Relaxed point defects in MgSe (F-43m)

Each is one defect in a periodic cell, named by the atoms that it adds and removes. Nearby atoms may have rearranged, and its site needn't be the most stable one. Unless it was free, the lattice is the bulk crystal's, which may come from another functional.

One Se vacancy (Mg27Se26, charge -2), relaxed in r2SCAN+rVV10:
53
Lattice="-8.8923 0 8.8923 0 8.8923 8.8923 -8.8923 8.8923 0" pbc="T T T"
Mg -8.894 6.01 2.922
Se -4.425 4.418 4.424
Se -7.377 7.392 4.438
Se -10.355 10.369 4.385
Mg -5.93 5.896 5.913
Mg -11.856 5.96 5.924
Mg -2.961 8.818 5.92
Mg -8.875 8.887 5.871
Mg -11.854 11.801 5.924
Mg -8.881 14.787 5.93
Mg -8.907 2.989 5.951
Mg -14.837 8.891 5.978
Se -7.406 4.465 7.405
Se -10.371 7.429 7.435
Se -4.445 7.363 7.421
Se -7.405 10.382 7.391
Se -10.389 13.312 7.42
Se -13.357 10.372 7.462
Mg -8.65 0.448 8.841
Mg -11.805 2.991 8.887
Mg -8.899 5.884 8.904
Mg -14.817 6.009 8.928
Mg -11.894 8.883 8.938
Mg -5.925 8.886 8.862
Mg -8.882 11.845 8.893
Mg -15.327 11.432 8.997
Mg -11.874 14.779 8.95
Se -4.45 10.383 10.343
Se -13.471 13.221 10.295
Se -10.292 16.408 10.26
Se -10.237 4.321 10.44
Se -7.409 7.423 10.366
Se -10.369 10.383 10.392
Se -7.411 13.347 10.37
Se -13.414 7.506 10.479
Mg -17.275 11.404 11.729
Mg -11.832 5.879 11.784
Mg -2.926 8.885 11.802
Mg -5.936 11.846 11.844
Mg -11.905 11.884 11.849
Mg -14.81 14.783 11.832
Mg -8.894 8.884 11.872
Mg -15.06 9.315 11.906
Se -10.37 7.358 13.314
Se -7.415 10.381 13.344
Se -16.301 13.352 13.319
Se -10.376 13.395 13.295
Se -13.342 16.325 13.306
Se -13.237 10.401 13.429
Mg -14.802 11.879 14.785
Se -10.472 10.401 16.198
Se -13.339 13.395 16.335
Se -16.336 16.294 16.311

One Se vacancy (Mg27Se26, charge -1, atomic moments summing to 0.3 μB), relaxed in r2SCAN+rVV10:
53
Lattice="-8.8923 0 8.8923 0 8.8923 8.8923 -8.8923 8.8923 0" pbc="T T T"
Mg -8.894 5.986 2.932
Se -4.432 4.43 4.429
Se -7.394 7.414 4.437
Se -10.339 10.372 4.403
Mg -11.856 5.948 5.922
Mg -5.927 5.907 5.918
Mg -14.824 8.885 5.938
Mg -8.888 8.88 5.909
Mg -2.961 8.862 5.922
Mg -11.854 11.826 5.924
Mg -8.884 14.801 5.927
Se -7.411 4.436 7.406
Se -10.378 7.414 7.435
Se -4.446 7.386 7.413
Se -13.374 10.375 7.444
Se -7.406 10.378 7.402
Se -10.382 13.325 7.416
Mg -8.67 0.323 8.918
Mg -11.811 2.978 8.893
Mg -8.895 5.886 8.9
Mg -14.816 5.985 8.916
Mg -11.893 8.887 8.917
Mg -5.924 8.886 8.877
Mg -8.888 11.849 8.894
Mg -11.868 14.8 8.923
Mg -15.185 11.545 9.006
Se -13.45 13.236 10.3
Se -10.294 16.398 10.284
Se -10.26 4.34 10.437
Se -7.409 7.411 10.366
Se -10.38 10.38 10.381
Se -4.44 10.379 10.355
Se -7.41 13.348 10.369
Se -13.413 7.498 10.457
Mg -17.418 11.525 11.716
Mg -11.837 5.902 11.815
Mg -15.037 9.191 11.835
Mg -11.9 11.871 11.843
Mg -5.928 11.851 11.843
Mg -14.816 14.782 11.836
Mg -11.821 17.78 11.823
Mg -8.893 8.887 11.856
Se -10.368 7.386 13.323
Se -7.413 10.38 13.332
Se -16.299 13.321 13.321
Se -10.384 13.377 13.295
Se -13.337 16.308 13.304
Se -13.305 10.385 13.376
Mg -14.799 11.875 14.817
Mg -8.911 11.878 14.811
Se -10.403 10.387 16.252
Se -13.328 13.377 16.332
Se -16.318 16.317 16.311

One Mg vacancy (Mg26Se27, charge -2), relaxed in r2SCAN+rVV10:
53
Lattice="-8.8923 0 8.8923 0 8.8923 8.8923 -8.8923 8.8923 0" pbc="T T T"
Se -4.451 4.453 4.444
Se -7.413 7.409 4.439
Se -10.386 10.382 4.443
Mg -5.938 5.938 5.928
Mg -8.897 8.893 5.902
Mg -11.856 11.857 5.931
Se -7.406 4.446 7.402
Se -10.377 7.409 7.409
Se -4.448 7.406 7.406
Se -13.342 10.381 7.401
Se -7.413 10.376 7.41
Se -10.382 13.344 7.405
Mg -8.894 5.9 8.892
Mg -11.882 8.891 8.891
Mg -5.906 8.891 8.893
Mg -14.884 11.792 8.946
Mg -8.896 11.88 8.892
Mg -11.807 14.873 8.952
Se -16.361 10.328 10.318
Se -10.348 16.342 10.337
Se -10.384 4.448 10.381
Se -13.346 7.409 10.375
Se -7.411 7.408 10.376
Se -10.376 10.374 10.375
Se -4.449 10.383 10.382
Se -13.345 13.329 10.358
Se -7.411 13.347 10.376
Mg -14.888 8.953 11.791
Mg -17.732 11.794 11.795
Mg -5.938 11.859 11.849
Mg -8.959 14.876 11.8
Mg -11.807 17.727 11.802
Mg -11.857 5.938 11.851
Mg -8.893 8.89 11.882
Mg -11.874 11.862 11.873
Mg -14.81 14.798 11.869
Se -10.38 7.406 13.342
Se -13.341 10.351 13.34
Se -7.404 10.382 13.339
Se -16.322 13.332 13.336
Se -10.36 13.33 13.342
Se -13.34 16.311 13.337
Mg -14.807 11.865 14.805
Mg -11.87 14.799 14.808
Mg -11.795 8.949 14.886
Mg -8.95 11.791 14.883
Mg -17.727 14.875 14.875
Mg -14.875 17.725 14.872
Se -13.337 13.332 16.319
Se -16.339 16.343 16.335
Se -10.321 10.323 16.36
Mg -11.796 11.793 17.73
Mg -14.878 14.876 17.722

One Mg vacancy (Mg26Se27, charge -1, atomic moments summing to 0.6 μB), relaxed in r2SCAN+rVV10:
53
Lattice="-8.8923 0 8.8923 0 8.8923 8.8923 -8.8923 8.8923 0" pbc="T T T"
Mg -2.938 0.008 2.934
Mg -8.901 5.949 2.951
Se -4.451 4.453 4.444
Se -7.407 7.416 4.448
Se -10.378 10.388 4.451
Mg -2.97 2.969 5.927
Mg -5.935 5.933 5.929
Mg -8.896 8.892 5.917
Se -7.41 4.447 7.403
Se -10.377 7.41 7.409
Se -4.451 7.417 7.4
Se -13.339 10.385 7.41
Se -7.413 10.377 7.409
Se -10.38 13.338 7.406
Mg -8.895 5.909 8.892
Mg -2.948 5.956 8.894
Mg -11.87 8.891 8.892
Mg -5.92 8.891 8.891
Mg -14.88 11.807 8.923
Mg -8.896 11.865 8.891
Se -16.357 10.324 10.331
Se -10.383 4.448 10.378
Se -13.342 7.416 10.38
Se -7.412 7.409 10.374
Se -10.378 10.377 10.374
Se -4.453 10.388 10.37
Se -13.344 13.334 10.361
Se -7.412 13.339 10.374
Se -10.376 16.295 10.381
Mg -14.867 8.935 11.814
Mg -17.756 11.811 11.805
Mg -11.859 5.933 11.851
Mg -8.895 8.89 11.867
Mg -11.869 11.858 11.866
Mg -5.932 11.861 11.853
Mg -14.819 14.808 11.859
Se -10.387 7.415 13.334
Se -13.341 10.363 13.34
Se -7.416 10.388 13.331
Se -16.314 13.335 13.335
Se -10.369 13.333 13.342
Se -13.34 16.313 13.337
Mg -8.892 5.953 14.834
Mg -5.963 8.898 14.846
Mg -14.812 11.859 14.812
Mg -11.863 14.807 14.818
Mg -11.807 8.941 14.869
Mg -8.936 11.804 14.877
Se -13.337 13.333 16.314
Se -16.306 16.295 16.295
Se -10.314 10.311 16.359
Mg -11.797 11.802 17.744
Mg -14.842 14.846 17.776

One interstitial Se atom (Mg27Se28, charge -2), relaxed in r2SCAN+rVV10:
55
Lattice="-8.8923 0 8.8923 0 8.8923 8.8923 -8.8923 8.8923 0" pbc="T T T"
Mg -2.952 2.947 0.056
Mg -5.955 5.95 0.057
Mg -8.835 5.95 2.94
Mg -5.948 8.831 2.945
Mg -2.947 0.049 2.95
Mg -0.054 2.948 2.955
Se -4.445 4.449 4.446
Se -7.419 7.417 4.461
Se -10.369 10.365 4.46
Mg -5.946 0.054 5.948
Mg -8.839 2.953 5.94
Mg -5.934 5.934 5.939
Mg -2.944 8.832 5.948
Mg -11.85 11.85 5.937
Mg -0.056 5.95 5.955
Mg -8.899 8.883 5.952
Se -7.418 4.458 7.422
Se -10.401 7.379 7.387
Se -4.457 7.419 7.423
Se -13.327 10.368 7.42
Se -7.396 10.382 7.398
Se -10.366 13.326 7.421
Mg -5.938 2.951 8.843
Mg -2.936 5.951 8.839
Mg -8.892 0.021 8.892
Mg -8.89 5.951 8.896
Mg -11.833 8.887 8.89
Mg -5.951 8.882 8.902
Mg -8.893 11.83 8.894
Se -13.32 13.341 10.072
Se -10.364 4.457 10.366
Se -13.326 7.418 10.364
Se -7.381 7.377 10.409
Se -16.305 10.377 10.373
Se -10.391 10.386 10.395
Se -4.458 10.363 10.369
Se -7.42 13.325 10.366
Se -10.359 16.323 10.363
Mg -11.848 5.934 11.847
Mg -8.886 8.886 11.836
Mg -5.934 11.85 11.85
Mg -11.925 11.918 11.925
Mg -14.743 14.738 11.943
Se -10.364 7.418 13.326
Se -13.34 10.055 13.339
Se -7.417 10.368 13.328
Se -13.341 13.311 13.346
Se -10.071 13.344 13.324
Se -13.338 16.598 13.345
Se -16.61 13.336 13.358
Mg -11.935 14.738 14.748
Mg -14.756 11.91 14.76
Se -10.373 10.378 16.304
Se -16.316 16.323 16.316
Se -13.356 13.337 16.614

Se in place of one Mg atom (Mg26Se28, charge -2), relaxed in r2SCAN+rVV10:
54
Lattice="-8.8923 0 8.8923 0 8.8923 8.8923 -8.8923 8.8923 0" pbc="T T T"
Mg -8.828 11.729 2.918
Se -4.429 4.437 4.428
Se -7.404 7.417 4.406
Se -10.406 10.316 4.438
Mg -8.544 3.225 5.649
Mg -5.904 5.958 5.873
Mg -8.924 8.828 5.912
Mg -11.845 11.827 5.919
Mg -5.923 11.785 5.969
Mg -2.854 8.889 6.167
Se -7.261 4.476 7.433
Se -10.362 7.319 7.43
Se -4.533 7.356 7.431
Se -13.288 10.336 7.413
Se -7.472 10.311 7.441
Se -10.403 13.32 7.421
Se -1.515 9.4 8.372
Mg -8.887 5.811 8.908
Mg -11.836 8.839 8.91
Mg -5.988 8.817 8.935
Mg -2.868 11.597 8.892
Mg -8.923 11.847 8.914
Mg -11.938 14.764 8.924
Mg -14.821 11.735 8.965
Se -16.311 10.296 10.332
Se -7.408 13.349 10.339
Se -10.542 16.303 10.338
Se -10.379 4.352 10.387
Se -7.444 7.315 10.439
Se -13.311 7.373 10.389
Se -10.361 10.33 10.422
Se -4.537 10.315 10.413
Se -13.337 13.232 10.443
Mg -8.867 14.995 11.652
Mg -14.828 8.945 11.8
Mg -5.91 11.88 11.802
Mg -11.8 5.914 11.857
Mg -8.885 8.856 11.933
Mg -14.824 14.715 11.921
Mg -11.94 17.701 11.884
Mg -11.828 11.789 11.984
Se -10.276 13.498 13.149
Se -7.272 10.328 13.29
Se -10.372 7.39 13.408
Se -13.353 10.265 13.401
Se -16.338 13.252 13.388
Se -13.337 16.185 13.419
Mg -11.83 14.642 14.867
Mg -17.713 14.84 14.906
Mg -14.82 17.674 14.903
Se -10.574 11.18 15.499
Se -16.317 16.322 16.349
Se -13.362 13.244 16.398
Mg -14.836 14.857 17.708

Se in place of one Mg atom (Mg26Se28, charge -4), loosely relaxed in r2SCAN+rVV10:
54
Lattice="-8.8923 0 8.8923 0 8.8923 8.8923 -8.8923 8.8923 0" pbc="T T T"
Mg -8.688 6.108 2.794
Se -10.446 10.438 4.325
Se -4.497 4.449 4.424
Se -7.346 7.514 4.414
Mg -8.959 8.934 5.806
Mg -2.976 2.996 5.932
Mg -6.077 5.862 5.889
Mg -8.59 2.922 6.005
Mg -14.815 8.783 6.14
Mg -2.979 8.74 6.246
Se -10.31 7.417 7.399
Se -7.557 10.422 7.4
Se -4.729 7.271 7.459
Se -13.247 10.386 7.497
Se -10.452 13.432 7.466
Se -7.253 4.367 7.599
Se -1.811 8.986 8.696
Mg -8.887 5.859 8.904
Mg -2.718 6.481 8.916
Mg -6.095 8.875 8.907
Mg -11.741 8.907 8.958
Mg -8.982 11.927 8.96
Mg -14.699 11.762 9.191
Se -10.453 4.291 10.208
Se -16.426 10.273 10.225
Se -4.651 10.502 10.237
Se -7.322 13.398 10.247
Se -13.29 7.359 10.298
Se -7.448 7.329 10.479
Se -10.305 10.374 10.545
Se -13.206 13.102 10.682
Mg -2.687 9.105 11.171
Se -11.006 15.619 11.299
Mg -8.824 2.923 11.73
Mg -14.892 8.931 11.653
Mg -11.837 5.831 11.771
Mg -6 11.876 11.833
Mg -8.885 8.834 12.034
Mg -14.656 14.767 11.954
Mg -11.615 11.778 12.46
Se -13.536 10.137 13.325
Se -16.347 13.313 13.317
Se -10.443 7.289 13.382
Se -7.245 10.288 13.384
Se -9.714 13.505 13.403
Se -13.401 16.388 13.467
Mg -11.66 14.829 14.531
Mg -14.822 11.793 14.747
Se -10.88 10.991 14.95
Mg -17.717 14.822 14.883
Se -13.243 13.318 16.117
Se -16.371 16.295 16.404
Mg -11.721 11.418 17.377
Mg -14.72 14.806 17.544

Se in place of one Mg atom (Mg26Se28, charge -1, atomic moments summing to 0.6 μB), relaxed in r2SCAN+rVV10:
54
Lattice="-8.8923 0 8.8923 0 8.8923 8.8923 -8.8923 8.8923 0" pbc="T T T"
Mg -5.933 2.983 2.957
Mg -8.82 5.921 2.962
Se -4.43 4.451 4.439
Se -7.377 7.419 4.442
Se -10.383 10.365 4.431
Mg -8.72 3.056 5.787
Mg -5.865 5.972 5.921
Mg -8.911 8.87 5.903
Mg -5.903 11.834 5.93
Mg -11.836 11.851 5.922
Se -7.343 4.481 7.385
Se -10.373 7.368 7.388
Se -4.397 7.447 7.417
Se -7.424 10.346 7.396
Se -13.314 10.352 7.377
Se -10.362 13.332 7.403
Mg -8.899 5.882 8.875
Mg -11.856 8.861 8.871
Mg -5.957 8.866 8.893
Mg -14.841 11.782 8.869
Mg -8.888 11.846 8.888
Mg -11.865 14.775 8.889
Se -1.167 9.259 9.009
Mg -2.902 11.686 8.974
Se -13.329 7.381 10.349
Se -16.347 10.35 10.291
Se -13.363 13.281 10.342
Se -10.365 4.412 10.368
Se -7.413 7.358 10.366
Se -10.36 10.341 10.361
Se -4.531 10.335 10.414
Se -7.397 13.334 10.352
Se -10.578 16.125 10.615
Mg -14.873 8.893 11.739
Mg -11.838 5.912 11.824
Mg -17.748 11.797 11.809
Mg -11.854 11.829 11.833
Mg -8.876 8.865 11.854
Mg -3.057 8.885 11.929
Mg -14.815 14.763 11.862
Se -10.349 7.367 13.321
Se -13.39 10.345 13.257
Se -7.346 10.33 13.305
Se -16.303 13.289 13.336
Se -10.349 13.341 13.276
Se -13.373 16.225 13.397
Mg -11.865 8.873 14.712
Mg -11.867 14.72 14.843
Mg -17.697 14.836 14.858
Mg -14.859 17.683 14.888
Se -10.558 10.727 15.868
Se -16.331 16.306 16.338
Se -13.324 13.257 16.365
Mg -14.841 14.835 17.691

Se in place of one Mg atom (Mg26Se28, charge -3, atomic moments summing to 0.6 μB), relaxed in r2SCAN+rVV10:
54
Lattice="-8.8923 0 8.8923 0 8.8923 8.8923 -8.8923 8.8923 0" pbc="T T T"
Mg -8.697 6.292 2.577
Mg -8.874 11.719 2.913
Se -7.347 7.447 4.424
Se -4.422 4.417 4.453
Se -10.413 10.291 4.468
Mg -8.675 3.274 5.584
Mg -5.905 5.938 5.909
Mg -8.939 8.77 5.931
Mg -11.835 11.815 5.955
Mg -5.99 11.755 5.998
Mg -8.857 14.845 6.027
Mg -2.88 9.017 6.173
Se -7.293 4.413 7.424
Se -10.38 7.236 7.425
Se -13.27 10.31 7.444
Se -4.502 7.335 7.459
Se -7.514 10.26 7.495
Se -10.399 13.309 7.467
Se -1.437 9.543 8.193
Mg -2.879 11.561 8.75
Mg -8.876 5.785 8.923
Mg -11.788 8.815 8.934
Mg -5.964 8.791 8.965
Mg -14.787 11.745 9.005
Mg -8.929 11.834 8.981
Mg -11.915 14.76 9.01
Se -16.348 10.305 10.309
Se -7.346 13.334 10.327
Se -10.508 16.384 10.287
Se -10.422 4.33 10.359
Se -13.316 7.374 10.389
Se -4.5 10.287 10.434
Se -7.419 7.275 10.471
Se -10.368 10.328 10.502
Se -13.273 13.177 10.536
Mg -14.857 8.948 11.757
Mg -5.901 11.843 11.825
Mg -11.809 5.902 11.86
Mg -11.929 17.628 11.92
Mg -8.868 8.83 11.955
Mg -14.79 14.673 11.966
Mg -11.696 11.814 12.293
Se -10.048 13.733 12.898
Se -7.292 10.322 13.347
Se -10.409 7.403 13.42
Se -13.481 10.226 13.381
Se -16.387 13.242 13.395
Se -13.278 16.088 13.487
Mg -11.698 14.32 14.842
Mg -14.786 17.63 14.909
Se -10.991 11.642 15.046
Se -13.493 13.247 16.439
Se -16.343 16.333 16.354
Mg -14.854 14.882 17.711

Mg in place of one Se atom (Mg28Se26, charge +4), loosely relaxed in r2SCAN+rVV10:
54
Lattice="-8.8923 0 8.8923 0 8.8923 8.8923 -8.8923 8.8923 0" pbc="T T T"
Mg -2.898 2.886 0.034
Mg -7.454 7.378 1.437
Mg -2.977 0.133 3.03
Mg -5.857 3.118 3.018
Mg -0.267 3.35 3.2
Mg -5.166 8.105 3.701
Se -7.531 7.473 4.279
Se -4.458 4.802 4.416
Se -10.428 10.558 4.499
Mg -5.871 0.142 5.915
Mg -2.962 3.283 5.931
Mg -11.85 5.968 5.925
Mg -8.947 9.042 5.936
Mg -5.962 11.805 5.91
Mg -8.85 2.884 5.985
Mg -6.014 6.046 6.04
Se -7.505 4.551 7.404
Se -10.412 7.51 7.363
Se -4.393 7.571 7.43
Se -7.457 10.468 7.43
Se -13.294 10.564 7.358
Se -10.34 13.729 7.452
Mg -0.896 7.872 8.03
Mg -5.708 3.352 8.627
Mg -11.839 9.049 8.823
Mg -8.927 12.016 8.845
Mg -8.897 6.126 8.872
Mg -5.945 9.033 8.935
Mg -3.114 5.988 9.07
Se -13.492 7.474 10.228
Se -10.353 4.539 10.268
Se -10.353 10.48 10.316
Se -7.407 7.516 10.375
Se -4.445 10.474 10.432
Se -7.393 13.533 10.375
Se -13.4 13.372 10.488
Se -10.233 16.323 10.511
Mg -11.737 6.042 11.733
Mg -8.852 9.039 11.826
Mg -11.876 11.802 11.823
Mg -5.93 6.107 11.871
Mg -9.08 14.531 12.075
Se -13.417 10.369 13.262
Se -7.348 10.48 13.321
Se -16.207 13.385 13.305
Se -10.37 7.579 13.365
Se -13.308 16.382 13.378
Se -10.496 13.148 13.487
Mg -8.747 6.01 14.673
Mg -11.835 9.205 14.839
Se -13.184 13.151 16.174
Se -16.19 16.345 16.45
Se -10.214 10.292 16.456
Mg -14.609 14.55 17.561

Mg in place of one Se atom (Mg28Se26, charge -2), relaxed in r2SCAN+rVV10:
54
Lattice="-8.8923 0 8.8923 0 8.8923 8.8923 -8.8923 8.8923 0" pbc="T T T"
Mg -2.994 5.769 2.851
Mg -11.761 8.936 3.048
Se -7.466 7.495 4.345
Se -4.469 4.365 4.417
Se -10.253 10.498 4.381
Mg -5.914 6.045 5.705
Mg -3.157 8.791 5.737
Mg -8.935 8.916 5.889
Mg -11.882 11.758 5.926
Mg -5.912 11.762 5.935
Mg -8.971 14.626 5.853
Mg -11.792 5.871 6.006
Mg -14.933 8.943 6.206
Mg -8.655 2.595 6.463
Se -7.441 4.774 7.193
Se -4.464 7.324 7.397
Se -10.428 13.256 7.449
Se -10.415 7.49 7.476
Se -7.416 10.311 7.465
Se -13.379 10.458 7.608
Mg -9.028 5.878 8.867
Mg -5.93 8.798 8.909
Mg -3.041 11.736 8.891
Mg -8.93 11.784 8.938
Mg -5.993 14.73 8.91
Mg -11.69 14.953 8.906
Mg -11.955 8.875 8.995
Mg -15.671 10.719 8.986
Mg -6.315 4.521 9.502
Se -10.368 4.275 10.328
Se -7.344 7.232 10.423
Se -13.426 7.325 10.394
Se -4.504 10.281 10.436
Se -7.48 13.271 10.436
Se -10.244 16.416 10.397
Se -10.377 10.306 10.467
Se -12.977 13.691 10.685
Mg -17.056 11.837 11.282
Mg -15.219 9.082 11.492
Mg -8.886 8.771 11.896
Mg -6.009 11.762 11.903
Mg -11.797 11.827 12.03
Mg -8.975 14.756 11.959
Mg -14.671 14.926 12.204
Se -13.495 10.301 13.193
Se -10.444 7.266 13.276
Se -7.436 10.256 13.382
Se -16.244 13.275 13.35
Se -10.257 13.195 13.572
Se -13.241 16.47 13.595
Se -10.704 10.199 16.197
Se -16.387 16.037 16.228
Se -13.362 13.284 16.321
Mg -8.849 8.942 17.567

Mg in place of one Se atom (Mg28Se26, charge -4), relaxed in r2SCAN+rVV10:
54
Lattice="-8.8923 0 8.8923 0 8.8923 8.8923 -8.8923 8.8923 0" pbc="T T T"
Mg -1.851 2.375 0.722
Mg -8.778 10.187 2.554
Mg -11.643 8.925 2.897
Mg -3.136 6.063 2.987
Se -4.438 4.408 4.448
Se -7.394 7.327 4.403
Se -10.458 10.335 4.718
Mg -3.122 8.918 5.85
Mg -5.973 5.874 5.901
Mg -8.804 8.865 5.888
Mg -0.075 5.977 5.984
Mg -14.783 8.857 6.022
Mg -11.98 11.791 6.067
Se -7.421 4.431 7.34
Se -4.459 7.34 7.397
Se -10.351 7.445 7.354
Se -7.332 10.364 7.394
Se -10.393 13.294 7.421
Se -13.478 10.421 7.576
Mg -8.84 5.961 8.78
Mg -11.906 8.868 8.845
Mg -5.814 8.926 8.899
Mg -17.557 9.041 8.882
Mg -8.867 11.806 8.865
Mg -11.934 14.68 8.954
Mg -6.883 2.481 9.253
Se -10.593 4.888 10.251
Se -13.465 7.464 10.327
Se -10.355 16.109 10.301
Se -7.348 7.432 10.359
Se -10.366 10.331 10.356
Se -4.336 10.376 10.371
Se -13.442 13.231 10.359
Se -7.352 13.25 10.352
Mg -8.394 3.939 11.275
Mg -15.154 9.107 11.486
Mg -11.915 11.84 11.835
Mg -5.863 11.769 11.836
Mg -8.88 14.733 11.837
Mg -8.889 8.849 11.856
Mg -14.66 14.872 11.875
Se -13.454 10.316 13.197
Se -10.435 7.425 13.341
Se -7.372 10.308 13.33
Se -10.357 13.248 13.329
Se -13.21 16.372 13.345
Se -16.209 13.613 13.476
Mg -14.767 11.894 14.741
Mg -11.849 14.744 14.835
Mg -8.888 11.749 14.888
Se -10.453 10.24 16.146
Se -13.229 13.209 16.28
Se -16.267 16.184 16.301
Mg -14.715 14.688 17.68

Mg in place of one Se atom (Mg28Se26, charge -1, atomic moments summing to 0.3 μB), loosely relaxed in r2SCAN+rVV10:
54
Lattice="-8.8923 0 8.8923 0 8.8923 8.8923 -8.8923 8.8923 0" pbc="T T T"
Mg -3.042 5.811 2.892
Mg -11.715 8.954 2.985
Se -10.189 10.518 4.329
Se -4.481 4.338 4.428
Se -7.44 7.4 4.384
Mg -5.948 5.916 5.817
Mg -3.094 8.839 5.805
Mg -8.872 8.922 5.854
Mg -11.88 11.756 5.924
Mg -5.913 11.783 5.892
Mg -8.984 14.657 5.864
Mg -11.782 5.916 5.997
Mg -8.87 2.808 6.074
Mg -14.885 8.955 6.189
Se -7.412 4.52 7.355
Se -4.473 7.332 7.376
Se -10.372 7.516 7.435
Se -7.393 10.324 7.438
Se -10.428 13.248 7.44
Se -13.426 10.494 7.63
Mg -9.068 5.869 8.831
Mg -17.639 8.812 8.834
Mg -5.931 8.787 8.89
Mg -2.988 11.727 8.855
Mg -8.917 11.779 8.913
Mg -5.945 14.703 8.86
Mg -11.77 14.893 8.884
Mg -11.942 8.891 8.954
Mg -15.686 10.819 9.089
Mg -6.518 4.546 9.872
Se -10.431 4.337 10.339
Se -13.41 7.33 10.343
Se -7.352 7.212 10.418
Se -10.375 10.312 10.445
Se -4.471 10.27 10.388
Se -7.435 13.252 10.394
Se -10.281 16.329 10.382
Se -13.061 13.718 10.722
Mg -17.31 11.81 11.447
Mg -15.167 8.962 11.515
Mg -8.915 8.76 11.891
Mg -5.973 11.742 11.868
Mg -8.922 14.741 11.89
Mg -11.865 11.808 11.955
Mg -14.637 15.049 12.294
Se -13.484 10.275 13.195
Se -10.458 7.288 13.294
Se -16.235 13.34 13.341
Se -7.432 10.256 13.372
Se -10.323 13.248 13.462
Se -13.165 16.568 13.608
Se -16.338 16.058 16.2
Se -10.487 10.198 16.252
Se -13.308 13.264 16.264

Mg in place of one Se atom (Mg28Se26, charge -3, atomic moments summing to 0.3 μB), relaxed in r2SCAN+rVV10:
54
Lattice="-8.8923 0 8.8923 0 8.8923 8.8923 -8.8923 8.8923 0" pbc="T T T"
Mg -1.923 2.392 0.672
Mg -8.679 10.287 2.466
Mg -11.65 8.889 2.896
Mg -3.143 6.05 3.014
Se -7.396 7.294 4.443
Se -4.444 4.388 4.464
Se -10.374 10.372 4.59
Mg -5.985 5.816 5.949
Mg -8.807 8.88 5.879
Mg -3.074 8.9 5.865
Mg -0.062 6.012 6.036
Mg -14.78 8.86 5.971
Mg -11.945 11.754 6.027
Se -10.377 7.473 7.322
Se -7.451 4.359 7.401
Se -4.465 7.335 7.388
Se -7.336 10.353 7.403
Se -10.388 13.274 7.406
Se -13.49 10.408 7.539
Mg -8.88 5.983 8.739
Mg -11.927 8.87 8.846
Mg -5.827 8.901 8.905
Mg -17.67 8.975 8.948
Mg -8.866 11.805 8.87
Mg -11.956 14.65 8.905
Mg -15.589 11.538 9.457
Se -10.646 4.899 10.204
Se -13.455 7.453 10.344
Se -10.369 10.32 10.344
Se -13.454 13.199 10.347
Se -7.356 13.263 10.345
Se -10.4 16.077 10.286
Se -7.363 7.382 10.354
Se -4.325 10.353 10.366
Mg -8.497 4.092 11.334
Mg -15.096 9.025 11.588
Mg -8.889 8.838 11.839
Mg -11.906 11.809 11.824
Mg -5.853 11.778 11.812
Mg -8.879 14.747 11.819
Mg -14.675 14.84 11.881
Se -13.425 10.315 13.238
Se -10.415 7.408 13.34
Se -7.37 10.313 13.29
Se -10.384 13.276 13.295
Se -13.22 16.357 13.328
Se -16.214 13.609 13.527
Mg -8.898 11.789 14.786
Mg -14.758 11.887 14.78
Mg -11.866 14.744 14.836
Se -10.372 10.248 16.131
Se -13.227 13.215 16.3
Se -16.264 16.269 16.344
Mg -14.72 14.704 17.688
